Relaxed structures from a DFT study of interstitial N in a stack of amorphous Al2O3 between Mo(110) electrodes

They can include metastable forms and reference structures, such as a clean host or a free molecule. Learned potentials proposed many of the starting structures, and made any amorphous part.

A periodic cell (Al66Mo80NO99), relaxed in r2SCAN:
246
Lattice="10.3305 0 0 -0.961 10.8722 0 0.2817 -0.5914 27.2371" pbc="T T T"
Mo 1.254 0.727 0.018
Mo 8.733 4.188 0.024
Mo 0.816 6.147 0.043
Mo 3.188 8.195 0
Mo 5.463 10.554 0.042
Mo 8.933 1.415 0.056
Mo 3.639 2.806 0.058
Mo 6.096 4.961 0.091
Mo 8.547 6.852 0.054
Mo 2.478 1.815 2.149
Mo 7.021 8.639 2.123
Mo 4.371 9.325 2.146
Mo 1.761 9.962 2.139
Mo 7.773 0.493 2.187
Mo 5.098 1.177 2.175
Mo -0.14 2.5 2.192
Mo 7.518 3.17 2.194
Mo 4.879 3.883 2.166
Mo 2.258 4.532 2.167
Mo -0.355 5.167 2.184
Mo 7.295 5.936 2.202
Mo 4.625 6.595 2.195
Mo 1.993 7.224 2.172
Mo -0.637 7.919 2.196
Mo -0.865 10.64 2.193
Mo 3.911 0.13 4.384
Mo 1.291 0.766 4.417
Mo 8.967 1.473 4.414
Mo 6.324 2.167 4.401
Mo 3.668 2.84 4.399
Mo 1.048 3.477 4.388
Mo 8.728 4.195 4.411
Mo 6.079 4.878 4.414
Mo 3.438 5.541 4.402
Mo 0.803 6.222 4.394
Mo 8.475 6.922 4.374
Mo 5.826 7.61 4.404
Mo 3.187 8.283 4.406
Mo 0.568 8.937 4.41
Mo 8.236 9.637 4.427
Mo 5.599 10.315 4.388
Mo 5.13 1.131 6.582
Mo -0.129 2.508 6.622
Mo 7.565 3.199 6.638
Mo 2.258 4.56 6.625
Mo -0.373 5.185 6.562
Mo 7.266 5.881 6.609
Mo 4.646 6.619 6.618
Mo 1.986 7.246 6.644
Mo -0.635 7.929 6.629
Mo 7.011 8.652 6.638
Mo 4.377 9.296 6.617
Mo -0.873 10.654 6.63
Mo 7.783 0.473 6.658
Mo 2.492 1.826 6.667
Mo 4.902 3.851 6.678
Mo 1.757 9.947 6.666
Mo 8.519 6.849 8.636
Mo 3.357 5.457 8.734
Mo 5.766 7.548 8.722
Mo 3.947 0.077 8.787
Mo 9.177 1.455 8.805
Mo 3.726 2.772 8.79
Mo 8.785 4.232 8.846
Mo 0.478 8.984 8.803
Mo 5.593 10.42 8.815
Mo 1.365 0.73 8.893
Mo 6.296 2.112 8.89
Mo 0.965 3.618 8.864
Mo 5.98 4.943 8.88
Mo 0.68 6.27 8.91
Mo 3.136 8.1 8.882
Mo 8.246 9.598 8.996
O 7.186 3.719 9.984
O 2.701 4.022 10.218
O 9.811 3.054 10.282
O 1.324 7.675 10.404
N 6.072 9.915 10.694
O 4.288 7.743 10.782
O 4.098 -0.23 11.005
O 1.28 1.009 10.995
Al 7.954 0.597 11.081
Al 5.038 1.424 11.148
Al 8.289 7.715 11.057
Al -0.775 10.451 11.142
O 5.492 4.949 11.222
Al 4.446 9.436 11.359
Al 5.303 6.591 11.644
Al 6.931 3.995 11.745
O 3.514 1.977 11.888
O 7.99 2.232 11.922
Al 2.611 3.446 11.881
Al 2.623 0.34 11.971
O 6.943 7.175 12.06
Al 0.815 8.001 12.092
O 0.573 9.721 12.146
Al 9.584 3.227 12.182
O 8.539 4.732 12.151
O 9.225 -0.004 12.328
O 9.52 7.324 12.399
O 0.976 3.654 12.542
O 5.903 1.034 12.747
O 3.963 9.459 13.059
O 6.297 3.516 13.388
O 3.265 4.139 13.402
Al 8.959 5.895 13.387
O 4.877 6.942 13.367
O 1.833 7.576 13.542
Al 7.411 2.094 13.636
O 2.987 0.287 13.755
Al 6.596 7.396 13.808
Al 4.796 0.29 13.915
Al 3.566 8.009 13.896
O 9.047 2.911 14.01
Al 7.96 10.38 13.982
Al 1.587 4.311 14.191
O 7.058 8.957 14.2
Al 4.773 3.706 14.268
O 0.114 5.558 14.281
O 7.606 6.127 14.539
O 7.776 0.706 14.716
O 10.458 -0.297 14.925
Al 1.904 -0.103 15.087
O 4.596 2.141 15.107
Al 1.144 6.78 15.052
O 1.034 3.113 15.299
O 5.164 5.068 15.359
O 2.383 5.574 15.364
O 4.411 10.445 15.386
O 3.803 7.853 15.634
Al 9.572 3.277 15.701
O 1.694 9.368 15.883
Al 3.917 6.112 16.049
Al 6.951 -0.089 16.142
Al 6.819 5.341 16.146
O 2.086 1.147 16.306
O 7.906 3.84 16.256
Al 9.878 -0.038 16.613
Al 3.76 1.625 16.578
O 0.451 7.091 16.662
Al 3.534 9.46 16.656
O 7.467 9.879 16.699
O 9.757 1.738 16.891
O 6.705 6.884 17.043
Al 1.389 2.712 17.097
O 0.218 4.159 17.247
O 6.804 1.249 17.308
Al 0.863 8.676 17.384
O 4.257 0.286 17.572
Al 6.721 8.513 17.645
O 5.21 9.534 17.577
O -0.271 10.017 17.599
O 3.177 2.92 17.684
Al 6.996 2.97 17.65
O 6.006 4.396 17.703
O 4.014 6.181 17.749
Al 0.393 5.74 17.912
O 2.617 8.671 18.097
Al 5.726 0.321 18.65
Al 9.534 1.928 18.681
O 8.29 3.155 18.919
Al 5.306 5.538 18.869
O 1.727 6.194 18.999
Al 3.251 7.19 19
O 0.868 2.338 19.067
O 9.381 0.273 19.197
O 9.508 5.954 19.154
O 0.362 8.43 19.189
O 5.562 2.16 19.268
Al 3.982 2.955 19.272
O 7.352 8.56 19.318
Al -0.551 9.944 19.447
Al 2.207 9.655 19.647
Al 8.384 4.762 19.694
O 4.949 7.17 19.75
O 3.972 4.612 19.856
O 1.886 -0.066 20.043
O 3.762 10.3 19.954
O 6.935 0.291 20.061
O 6.711 5.265 20.074
Al 0.81 7.042 20.314
Al 7.403 10.136 20.377
Al 1.581 1.613 20.515
Al 6.447 7.624 20.636
O 2.361 8.162 20.593
O 3.246 2.128 20.689
Al 6.51 1.879 20.899
O 9.04 9.836 21.156
O 9.127 4.59 21.344
Al 3.224 5.033 21.426
Al 4.742 10.085 21.405
O 8.11 2.047 21.505
O 6.287 9.18 21.472
O 5.636 3.302 21.637
O -0.352 7.466 21.625
O 1.913 6.139 21.68
Al 6.172 4.989 21.924
O 0.572 2.042 21.961
O 7.282 6.623 21.969
Al 9.351 2.993 22.117
O 4.605 5.862 22.148
O 5.408 0.86 22.165
Al 8.992 6.157 22.153
Al 4.193 2.43 22.259
Al 2.641 7.722 22.368
O 3.903 8.966 22.505
O 2.932 3.739 22.583
Al -0.458 9.072 22.586
O 1.377 -0.282 23.428
O 1.222 8.308 23.492
O 8.395 8.877 23.645
Al 0.677 1.318 23.658
O 9.267 3.496 23.801
O 6.165 4.733 23.772
O 8.929 6.152 23.896
O 4.376 2.178 24.029
Al 4.78 5.985 23.962
O 5.849 7.418 24.023
O 5.752 10.237 23.987
Al 5.491 0.717 24.08
O 9.291 0.948 24.054
O 3.321 7.142 24.078
Al 7.595 7.322 24.148
Al 4.612 8.784 24.201
Al 7.483 10.281 24.241
Al 2.372 3.938 24.28
O 1.164 5.298 24.449
O 6.722 1.97 24.704
O 1.473 2.483 24.714
Al 1.508 9.816 24.71
O 3.309 10.252 24.697
Al 5.479 3.424 24.858
O 3.901 4.665 24.91
Al 9.742 4.879 24.908
Al 1.666 7.021 24.88
Al 8.465 2.356 24.967
O 7.749 7.432 25.947
O 4.926 8.47 26.026
O 7.51 10.151 25.998
Mo 1.279 2.802 27.05
Mo 4.154 -0.363 27.079
Mo 3.751 4.99 27.117
Mo 0.865 8.385 27.14
Mo 6.561 1.706 27.16
Mo 6.088 7.041 27.199
Mo 8.593 8.944 27.225

A periodic cell (Al66Mo80NO99), relaxed in r2SCAN:
246
Lattice="10.3305 0 0 -0.961 10.8722 0 0.2817 -0.5914 27.2371" pbc="T T T"
Mo 1.229 0.72 0.005
Mo 8.91 1.414 0.047
Mo 3.61 2.804 0.049
Mo 8.707 4.181 0.016
Mo 0.793 6.13 0.034
Mo 8.514 6.843 0.048
Mo 5.439 10.549 0.03
Mo 6.072 4.951 0.082
Mo 2.446 1.805 2.133
Mo 6.989 8.623 2.113
Mo 4.343 9.309 2.128
Mo 1.733 9.945 2.126
Mo 7.734 0.478 2.173
Mo 5.065 1.158 2.165
Mo -0.178 2.488 2.176
Mo 7.484 3.155 2.193
Mo 4.85 3.869 2.152
Mo 2.219 4.512 2.166
Mo -0.393 5.155 2.169
Mo 7.266 5.915 2.2
Mo 4.593 6.575 2.189
Mo 1.96 7.204 2.158
Mo -0.669 7.897 2.183
Mo -0.9 10.628 2.176
Mo 3.887 0.102 4.361
Mo 1.256 0.756 4.378
Mo 8.919 1.453 4.415
Mo 6.283 2.148 4.395
Mo 3.634 2.814 4.397
Mo 0.995 3.479 4.361
Mo 8.69 4.169 4.414
Mo 6.042 4.85 4.416
Mo 3.402 5.52 4.392
Mo 0.762 6.201 4.388
Mo 8.436 6.895 4.359
Mo 5.783 7.585 4.385
Mo 3.156 8.255 4.394
Mo 0.534 8.913 4.395
Mo 8.19 9.612 4.386
Mo 5.555 10.294 4.371
Mo 7.729 0.45 6.648
Mo 5.112 1.079 6.618
Mo 2.475 1.82 6.571
Mo 10.131 2.483 6.629
Mo 2.209 4.54 6.608
Mo 9.904 5.168 6.588
Mo 7.213 5.843 6.601
Mo 4.606 6.591 6.61
Mo 1.938 7.221 6.636
Mo 9.65 7.911 6.597
Mo 6.967 8.614 6.591
Mo 4.333 9.271 6.621
Mo 1.726 9.906 6.625
Mo 9.408 10.632 6.571
Mo 7.514 3.159 6.668
Mo 4.867 3.825 6.674
Mo 1.348 0.745 8.666
Mo 3.314 5.428 8.719
Mo 8.44 6.86 8.653
Mo 5.698 7.519 8.75
Mo 3.821 0.035 8.797
Mo 9.121 1.366 8.803
Mo 3.679 2.733 8.764
Mo 0.436 8.966 8.757
Mo 8.042 9.49 8.804
Mo 6.246 2.044 8.933
Mo 0.956 3.562 8.851
Mo 8.764 4.157 8.868
Mo 5.964 4.883 8.888
Mo 0.624 6.291 8.918
Mo 3.069 8.092 8.852
Mo 5.559 10.334 8.948
N 9.395 10.594 9.827
O 7.158 3.605 10.011
O 2.702 4.05 10.196
O 9.842 3.016 10.312
O 1.304 7.741 10.429
O 4.335 7.649 10.697
Al 4.737 1.353 11.022
O 3.717 -0.232 11.069
Al 4.182 9.434 11.077
Al 8.416 6.566 11.173
O 5.479 4.858 11.271
Al 7.357 0.552 11.353
Al 10.274 -0.246 11.617
Al 5.343 6.537 11.618
Al 6.92 3.87 11.761
O 3.302 2.005 11.889
Al 2.696 3.62 11.897
O 6.961 7.171 12.033
O 8.083 2.16 12.068
O 8.374 4.896 12.059
Al 0.739 7.984 12.111
Al 2.363 0.47 12.161
O 0.667 1.271 12.177
Al 9.97 2.819 12.158
O 0.372 9.715 12.224
O 7.739 10.5 12.347
O 5.81 0.873 12.491
O 1.065 3.909 12.55
O 9.621 7.034 12.494
O 3.949 9.312 12.88
O 4.892 6.852 13.335
O 3.378 4.184 13.437
O 6.355 3.435 13.451
Al 9.039 5.603 13.549
O 1.806 7.559 13.548
Al 4.823 0.036 13.719
O 3.026 0.22 13.804
Al 7.679 2.307 13.832
Al 6.627 7.309 13.78
Al 3.58 7.91 13.827
O 9.215 3.19 14.002
Al 7.8 10.252 14.104
Al 1.711 4.344 14.25
Al 4.847 3.746 14.346
O 6.871 8.86 14.398
O 0.131 5.46 14.555
O 7.652 6.069 14.568
O 7.78 0.781 14.723
O 10.41 -0.318 14.893
Al 1.888 -0.145 15.105
Al 1.166 6.807 15.105
O 4.617 2.293 15.256
O 1.166 3.121 15.339
O 4.41 10.466 15.298
O 5.242 5.146 15.374
O 2.46 5.637 15.366
O 3.835 7.888 15.582
Al 9.735 3.496 15.746
O 1.673 9.32 15.88
Al 6.908 -0.046 16.149
Al 3.987 6.171 16.057
O 7.961 3.844 16.213
Al 6.872 5.389 16.178
O 2.071 1.089 16.334
Al 9.904 0.017 16.608
Al 3.746 1.629 16.582
Al 3.542 9.465 16.614
O 0.466 7.094 16.711
O 7.471 9.969 16.677
O 9.827 1.79 16.902
Al 1.396 2.668 17.144
O 6.771 6.927 17.058
O 6.802 1.283 17.314
O 0.268 4.19 17.266
Al 0.87 8.677 17.407
O 4.277 0.271 17.532
O 5.223 9.561 17.521
Al 7.036 2.999 17.606
Al 6.753 8.563 17.612
O -0.298 9.993 17.595
O 3.146 2.877 17.738
O 6.076 4.44 17.698
O 4.048 6.203 17.759
Al 0.411 5.763 17.954
O 2.637 8.675 18.09
Al 5.715 0.351 18.651
Al 9.537 1.945 18.691
O 8.303 3.174 18.893
Al 5.319 5.527 18.892
O 1.748 6.203 19.028
Al 3.274 7.204 19.011
O 0.859 2.36 19.103
O 9.386 0.293 19.195
O 9.497 5.96 19.16
O 0.389 8.447 19.211
O 5.529 2.161 19.285
Al 3.954 2.944 19.308
O 7.351 8.612 19.305
Al -0.558 9.947 19.449
Al 2.205 9.655 19.646
Al 8.383 4.76 19.706
O 4.974 7.17 19.764
O 3.962 4.613 19.86
O 3.76 10.309 19.944
O 1.883 -0.057 20.029
O 6.929 0.316 20.052
O 6.703 5.205 20.093
Al 0.838 7.058 20.344
Al 7.4 10.176 20.377
Al 1.563 1.609 20.54
Al 6.456 7.672 20.634
O 2.387 8.166 20.598
O 3.225 2.121 20.722
Al 6.484 1.895 20.904
O 9.037 9.854 21.156
O 9.144 4.602 21.347
Al 3.211 5.036 21.435
Al 4.733 10.101 21.407
O 8.094 2.083 21.479
O 6.29 9.217 21.475
O -0.354 7.484 21.623
O 5.604 3.305 21.655
O 1.906 6.152 21.694
Al 6.156 4.993 21.921
O 7.279 6.642 21.934
O 0.552 2.041 21.974
Al 9.341 3.004 22.121
O 4.59 5.867 22.149
Al 8.984 6.173 22.142
O 5.397 0.865 22.172
Al 4.17 2.433 22.28
Al 2.647 7.729 22.381
O 3.906 8.972 22.503
O 2.908 3.746 22.591
Al -0.463 9.084 22.59
O 1.365 -0.275 23.429
O 1.218 8.319 23.487
O 8.386 8.884 23.641
Al 0.658 1.32 23.669
O 9.244 3.502 23.803
O 6.157 4.743 23.769
O 8.91 6.159 23.884
O 9.269 0.952 24.047
O 4.354 2.176 24.044
Al 4.772 5.993 23.961
O 5.842 7.426 24.004
O 5.739 10.242 23.993
Al 5.474 0.717 24.091
O 3.312 7.149 24.08
Al 7.585 7.332 24.148
Al 4.603 8.789 24.203
Al 7.469 10.284 24.24
Al 2.35 3.947 24.29
O 1.141 5.306 24.442
O 6.704 1.976 24.698
O 1.452 2.49 24.718
Al 1.494 9.819 24.716
O 3.298 10.245 24.694
Al 5.464 3.432 24.857
O 3.888 4.673 24.899
Al 9.719 4.887 24.904
Al 1.65 7.025 24.88
Al 8.444 2.359 24.966
O 7.725 7.43 25.941
O 4.914 8.452 26.02
O 7.495 10.145 25.994
Mo 1.249 2.801 27.038
Mo 4.125 -0.375 27.08
Mo 6.535 1.693 27.146
Mo 3.73 4.975 27.102
Mo 0.841 8.374 27.131
Mo 6.066 7.023 27.188
Mo 3.445 7.595 27.225
Mo 8.574 8.934 27.217

A periodic cell (Al66Mo80NO99), relaxed in r2SCAN:
246
Lattice="10.3305 0 0 -0.961 10.8722 0 0.2817 -0.5914 27.2371" pbc="T T T"
Mo 1.244 0.778 0.013
Mo 8.714 4.23 0.014
Mo 0.799 6.194 0.045
Mo 8.529 6.897 0.048
Mo 5.441 10.587 0.036
Mo 8.907 1.468 0.056
Mo 3.623 2.86 0.054
Mo 6.081 5 0.082
Mo 6.999 8.681 2.118
Mo 4.345 9.376 2.131
Mo 1.735 10.007 2.132
Mo 7.744 0.54 2.179
Mo 5.071 1.222 2.163
Mo 2.45 1.86 2.152
Mo -0.167 2.551 2.177
Mo 7.491 3.215 2.205
Mo 4.848 3.929 2.154
Mo 2.227 4.569 2.167
Mo -0.387 5.214 2.184
Mo 7.268 5.971 2.196
Mo 4.6 6.636 2.188
Mo 1.97 7.265 2.164
Mo -0.664 7.956 2.184
Mo -0.893 10.687 2.18
Mo 3.883 0.177 4.389
Mo 1.25 0.825 4.391
Mo 8.932 1.512 4.424
Mo 6.278 2.229 4.392
Mo 3.641 2.881 4.405
Mo 1.007 3.541 4.385
Mo 8.696 4.233 4.406
Mo 6.047 4.928 4.417
Mo 3.408 5.587 4.401
Mo 0.77 6.263 4.394
Mo 8.445 6.962 4.369
Mo 5.786 7.659 4.385
Mo 3.164 8.323 4.391
Mo 0.542 8.985 4.388
Mo 8.206 9.679 4.408
Mo 5.564 10.365 4.378
Mo 7.714 0.55 6.62
Mo 5.109 1.165 6.62
Mo 10.146 2.541 6.624
Mo 2.21 4.619 6.621
Mo 9.909 5.265 6.617
Mo 7.223 5.919 6.595
Mo 4.618 6.658 6.616
Mo 1.962 7.303 6.616
Mo 9.668 7.955 6.595
Mo 6.995 8.691 6.61
Mo 4.347 9.352 6.618
Mo 1.724 10.018 6.609
Mo 9.434 10.681 6.618
Mo 2.444 1.873 6.655
Mo 7.507 3.254 6.663
Mo 4.856 3.889 6.693
Mo 3.27 5.56 8.742
Mo 8.418 6.983 8.718
Mo 5.752 7.594 8.715
Mo 0.49 8.899 8.728
Mo 3.857 0.141 8.777
Mo 9.111 1.512 8.757
Mo 3.666 2.8 8.792
Mo 0.934 3.624 8.8
Mo 3.133 8.285 8.77
Mo 8.117 9.7 8.788
Mo 1.281 0.732 8.913
Mo 8.668 4.27 8.861
Mo 5.932 4.964 8.89
Mo 5.633 10.476 8.916
Mo 6.28 2.207 8.953
Mo 0.738 6.292 9.018
O 9.785 3.073 10.205
O 7.111 3.785 10.174
O 2.611 4.034 10.188
N 9.09 8.423 10.155
O 4.307 7.85 10.718
O 4.003 -0.222 10.973
O 1.113 0.708 11.016
Al 7.974 0.435 11.052
Al 4.966 1.436 11.129
O 5.137 4.986 11.105
O 0.562 6.543 11.056
Al -0.776 10 11.132
Al 8.952 6.577 11.247
Al 4.466 9.571 11.202
Al 5.193 6.633 11.579
O 3.384 1.925 11.836
Al 6.792 4.568 11.756
Al 2.593 3.454 11.857
Al 2.542 0.214 11.959
Al 9.626 3.189 12.016
O 6.987 6.539 11.992
O 8.334 1.939 12.051
O 8.682 4.787 12.055
O 0.644 9.415 12.102
O 8.167 10.388 12.19
Al 0.666 7.689 12.414
O 0.962 3.518 12.566
O 5.858 1.158 12.743
O 9.364 7.124 12.954
O 4.028 9.501 12.964
O 6.304 3.637 13.237
O 4.952 6.983 13.308
O 3.252 4.099 13.398
Al 7.401 2.156 13.54
O 2.959 0.215 13.73
Al 6.766 7.207 13.702
O 1.926 7.488 13.672
Al 8.967 5.372 13.771
Al 4.785 0.293 13.872
Al 3.664 8.062 13.876
Al 7.933 10.232 13.923
O 8.877 3.372 14.099
O 7.009 8.811 14.148
Al 4.789 3.709 14.225
Al 1.608 4.173 14.251
O 0.245 5.405 14.435
O 7.828 0.706 14.617
O 7.576 5.968 14.711
O 9.482 10.529 14.878
Al 1.899 -0.147 15.092
O 4.614 2.133 15.063
Al 1.259 6.661 15.142
O 0.969 2.978 15.318
O 4.421 10.424 15.339
O 5.177 5.032 15.358
O 2.449 5.419 15.474
O 3.834 7.826 15.618
Al 9.544 3.279 15.825
O 1.716 9.353 15.902
Al 6.967 -0.091 16.077
Al 3.95 6.088 16.057
O 2.117 1.099 16.31
Al 6.775 5.243 16.256
O 7.889 3.799 16.442
Al 9.854 -0.085 16.575
Al 3.787 1.611 16.554
Al 3.542 9.44 16.644
O 7.448 9.808 16.63
O 0.514 7.046 16.7
O 9.722 1.685 16.899
Al 1.409 2.65 17.114
O 6.834 1.196 17.291
O 0.236 4.122 17.264
O 6.639 6.745 17.288
Al 0.878 8.656 17.39
O 4.297 0.276 17.542
O 5.209 9.497 17.568
O -0.296 9.975 17.572
O 3.198 2.902 17.661
O 5.888 4.302 17.733
O 4.024 6.222 17.749
Al 6.702 8.476 17.67
Al 6.922 2.896 17.79
Al 0.452 5.701 17.942
O 2.628 8.669 18.105
Al 5.754 0.271 18.626
Al 9.533 1.899 18.685
Al 5.396 5.649 18.793
O 0.881 2.307 19.032
O 8.29 3.117 18.999
O 1.765 6.178 19.033
Al 3.272 7.194 19.019
O 9.391 0.25 19.198
O 5.632 2.165 19.224
Al 4.063 3.029 19.218
O 9.567 5.928 19.179
O 0.374 8.422 19.192
O 7.377 8.568 19.322
Al -0.538 9.935 19.44
Al 2.223 9.654 19.645
Al 8.412 4.761 19.701
O 4.021 4.665 19.841
O 4.968 7.221 19.755
O 3.778 10.301 19.944
O 1.905 -0.06 20.016
O 6.954 0.277 20.044
O 6.755 5.328 20.043
Al 0.82 7.035 20.323
Al 7.428 10.137 20.392
Al 1.633 1.628 20.484
O 3.301 2.16 20.625
Al 6.474 7.626 20.644
O 2.367 8.169 20.602
Al 6.556 1.861 20.897
O 9.07 9.83 21.157
O 9.11 4.574 21.361
Al 3.247 5.056 21.395
Al 4.76 10.083 21.395
O 8.144 1.972 21.548
O 6.311 9.184 21.482
O 5.691 3.31 21.596
O -0.346 7.455 21.632
O 1.928 6.147 21.69
O 0.61 2.05 21.936
Al 6.187 5.005 21.908
O 7.296 6.627 21.987
O 5.429 0.868 22.14
Al 9.368 2.973 22.115
O 4.623 5.878 22.138
Al 4.228 2.45 22.214
Al 9.002 6.146 22.171
Al 2.651 7.73 22.371
O 2.959 3.749 22.544
O 3.913 8.978 22.501
Al -0.44 9.071 22.59
O 1.395 -0.272 23.423
O 1.228 8.317 23.489
Al 0.703 1.329 23.643
O 8.406 8.894 23.647
O 9.285 3.505 23.792
O 6.165 4.736 23.759
O 8.934 6.161 23.912
O 4.396 2.193 23.987
Al 4.787 5.995 23.953
O 5.853 7.429 24.022
O 5.763 10.253 23.975
Al 5.502 0.732 24.06
O 9.318 0.964 24.056
O 3.329 7.154 24.075
Al 7.599 7.339 24.14
Al 2.38 3.954 24.236
Al 4.623 8.8 24.195
Al 7.495 10.303 24.236
O 1.171 5.31 24.43
O 6.732 1.98 24.703
O 1.492 2.503 24.695
Al 1.52 9.83 24.706
O 3.319 10.274 24.688
Al 5.477 3.432 24.844
O 3.899 4.673 24.895
Al 9.757 4.884 24.908
Al 1.673 7.03 24.878
Al 8.477 2.373 24.959
O 7.739 7.475 25.941
O 4.93 8.494 26.018
O 7.496 10.197 25.997
Mo 4.131 -0.313 27.071
Mo 6.536 1.751 27.144
Mo 1.259 2.849 27.053
Mo 3.731 5.031 27.105
Mo 0.855 8.43 27.129
Mo 6.077 7.078 27.191
Mo 3.458 7.653 27.227
Mo 8.578 8.988 27.22
